Relaxed surfaces of PNi2 (Fm-3m)

Miller indices refer to the conventional cell with roughly a = 5.1 Å. A slab's termination, or an adsorbate's site, needn't be the most stable one. Unless it was free, the lattice is the bulk crystal's, which may come from another functional.

A (111) slab (6 Ni and 3 P atoms), relaxed in RPBE:
9
Lattice="3.7442 0 0 -1.8721 3.2426 0 0 0 21.6228" pbc="T T F"
Ni 1.872 1.081 7.229
P 0 0 7.733
Ni 0 2.162 8.492
Ni 0 0 10.006
P 0 2.162 10.811
Ni 1.872 1.081 11.617
Ni 0 2.162 13.131
P 1.872 1.081 13.89
Ni 0 0 14.393

A (111) slab with CO2H added as an adsorbate (1 C, 1 H, 18 Ni, 2 O and 9 P atoms), relaxed in RPBE with the first 15 atoms held:
31
Lattice="0 6.4851 0 -5.6163 3.2426 0 0 0 21.6228" pbc="T T F"
Ni -1.872 1.081 5.979
Ni -3.744 4.323 5.979
Ni 0 4.323 5.979
P 0 0 6.483
P -1.872 3.243 6.483
P -3.744 6.485 6.483
Ni -3.744 2.162 7.242
Ni 0 2.162 7.242
Ni -1.872 5.404 7.242
Ni 0 0 8.756
Ni -1.872 3.243 8.756
Ni -3.744 6.485 8.756
P -3.744 2.162 9.561
P 0 2.162 9.561
P -1.872 5.404 9.561
Ni -1.866 1.078 10.346
Ni -3.744 4.327 10.371
Ni -0.004 4.321 10.37
Ni -0.004 2.118 11.862
Ni -3.773 2.179 11.853
Ni -1.837 5.43 11.863
P -1.891 1.092 12.625
P -3.756 4.314 12.665
P -5.614 7.583 12.662
Ni -1.868 3.25 13.084
Ni -3.75 6.479 13.086
Ni -0.014 0.008 13.366
C -5.409 3.13 15.295
O -4.309 8.905 15.716
O -0.571 0.403 16.076
H -4.318 8.924 16.699

A (111) slab with CO2H added as an adsorbate (1 C, 1 H, 18 Ni, 2 O and 9 P atoms), relaxed in RPBE with the first 15 atoms held:
31
Lattice="0 6.4851 0 -5.6163 3.2426 0 0 0 21.6228" pbc="T T F"
Ni -1.872 1.081 5.979
Ni -3.744 4.323 5.979
Ni 0 4.323 5.979
P 0 0 6.483
P -1.872 3.243 6.483
P -3.744 6.485 6.483
Ni -3.744 2.162 7.242
Ni 0 2.162 7.242
Ni -1.872 5.404 7.242
Ni 0 0 8.756
Ni -1.872 3.243 8.756
Ni -3.744 6.485 8.756
P -3.744 2.162 9.561
P 0 2.162 9.561
P -1.872 5.404 9.561
Ni -0.019 4.311 10.302
Ni -1.865 1.086 10.382
Ni -3.732 4.332 10.363
Ni -3.783 8.626 11.814
Ni -5.574 5.316 11.891
Ni -1.924 5.471 11.896
P -0.015 4.298 12.519
P -3.764 4.302 12.686
P -1.873 7.537 12.722
Ni -1.875 3.229 12.941
Ni -3.815 6.542 13.414
Ni -5.609 9.639 13.392
C -4.238 7.545 15.058
O -4.833 8.647 15.15
O -3.824 6.965 16.218
H -4.096 7.562 16.953

A (111) slab with CO2H added as an adsorbate (1 C, 1 H, 18 Ni, 2 O and 9 P atoms), relaxed in RPBE with the first 15 atoms held:
31
Lattice="0 6.4851 0 -5.6163 3.2426 0 0 0 21.6228" pbc="T T F"
Ni -1.872 1.081 5.979
Ni -3.744 4.323 5.979
Ni 0 4.323 5.979
P 0 0 6.483
P -1.872 3.243 6.483
P -3.744 6.485 6.483
Ni -3.744 2.162 7.242
Ni 0 2.162 7.242
Ni -1.872 5.404 7.242
Ni 0 0 8.756
Ni -1.872 3.243 8.756
Ni -3.744 6.485 8.756
P -3.744 2.162 9.561
P 0 2.162 9.561
P -1.872 5.404 9.561
Ni -3.727 4.314 10.32
Ni -1.877 1.093 10.363
Ni -0.013 4.322 10.363
Ni -5.575 5.38 11.841
Ni -1.83 5.472 11.888
Ni -3.783 8.576 11.888
P -3.727 4.313 12.551
P -1.871 7.549 12.672
P -5.602 7.573 12.672
Ni -1.863 3.237 12.964
Ni -5.556 3.282 13.402
Ni -3.748 6.413 13.402
O -5.309 3.894 15.285
O -4.155 5.893 15.285
C -4.754 4.906 15.817
H -4.8 4.933 16.926
